Relaxed structures: Fm-3m NaCl(100) on Pm-3m KMgF3(100)

1 cell of NaCl(100) on 1 of KMgF3(100), with [01-1] along [010]; the film is strained by +0.6% and +0.6% in the plane and +0.0% along its normal. The learned potential PET-MAD placed the film on the substrate, for up to three pairs of terminations. DFT then relaxed up to 6 Å on each side of the interface, with the rest of the substrate held and the rest of the film rigid, and the same atoms of each slab alone.

The interface (7 Cl, 15 F, 5 K, 5 Mg and 7 Na atoms), relaxed in r2SCAN+rVV10:
39
Lattice="3.95 0 0 0 3.95 0 0 0 50.4" pbc="T T F"
F 1.971 1.975 6.748
K 3.949 3.949 6.823
F 1.974 0 8.743
Mg 1.972 1.975 8.727
F 3.948 1.975 8.742
F 1.973 1.975 10.72
K 3.947 3.946 10.731
F 1.975 0 12.706
F 0 1.975 12.706
Mg 1.975 1.975 12.706
K 0 0 14.681
F 1.975 1.975 14.681
F 1.975 0 16.656
F 0 1.975 16.656
Mg 1.975 1.975 16.656
K 0 0 18.631
F 1.975 1.975 18.631
F 1.976 0 20.618
F 0.002 1.974 20.616
Mg 1.978 1.975 20.612
F 1.976 1.975 22.595
K 0.005 3.947 22.616
F 0.002 1.975 24.597
Mg 1.977 1.975 24.564
F 1.971 3.949 24.595
Na 0.013 3.944 26.711
Cl 1.991 1.971 27.054
Cl 0.008 3.945 29.692
Na 1.979 1.968 29.769
Cl 1.98 1.968 32.5
Na 0.005 3.943 32.5
Na 1.98 1.968 35.275
Cl 0.005 3.943 35.275
Cl 1.98 1.968 38.05
Na 0.005 3.943 38.05
Na 1.992 1.973 40.844
Cl 0.008 3.942 40.813
Na 0.009 3.942 43.548
Cl 1.983 1.966 43.652

The strained slab of Fm-3m NaCl(100) alone (7 Cl and 7 Na atoms), relaxed in r2SCAN+rVV10:
14
Lattice="3.95 0 0 0 3.95 0 0 0 30.24" pbc="T T F"
Cl 1.982 1.965 6.748
Na 0.008 3.941 6.852
Na 1.98 1.967 9.543
Cl 0.005 3.941 9.579
Cl 1.98 1.968 12.34
Na 0.005 3.943 12.34
Na 1.98 1.968 15.115
Cl 0.005 3.943 15.115
Cl 1.98 1.968 17.891
Na 0.005 3.943 17.891
Na 1.992 1.973 20.684
Cl 0.008 3.942 20.653
Na 0.009 3.942 23.388
Cl 1.983 1.966 23.492

The interface (7 Cl, 15 F, 5 K, 5 Mg and 7 Na atoms), relaxed in r2SCAN+rVV10:
39
Lattice="3.95 0 0 0 3.95 0 0 0 50.4" pbc="T T F"
F 3.947 1.976 6.56
F 1.966 3.95 6.56
Mg 1.971 1.976 6.669
F 1.974 1.975 8.608
K 3.947 3.949 8.553
F 1.971 0.001 10.581
Mg 1.976 1.976 10.589
F 3.948 1.975 10.581
K 0 0 12.569
F 1.975 1.975 12.569
F 1.975 0 14.544
F 0 1.975 14.544
Mg 1.975 1.975 14.544
K 0 0 16.52
F 1.975 1.975 16.52
F 1.975 0 18.494
F 0 1.975 18.494
Mg 1.975 1.975 18.494
F 1.978 1.973 20.481
K 0.003 3.948 20.459
F 0.004 1.969 22.439
F 1.98 3.945 22.441
Mg 1.98 1.971 22.479
K 0.001 3.94 24.286
F 1.982 1.973 24.476
Na 1.992 1.976 27.029
Cl 0.017 0 27.204
Na 0.014 0 29.939
Cl 1.993 1.976 29.892
Na 1.984 1.972 32.688
Cl 0.009 3.947 32.688
Cl 1.984 1.972 35.463
Na 0.009 3.947 35.463
Na 1.984 1.972 38.239
Cl 0.009 3.947 38.239
Na 0.02 0.003 41.033
Cl 1.986 1.972 41.002
Na 1.987 1.972 43.736
Cl 0.011 3.945 43.84
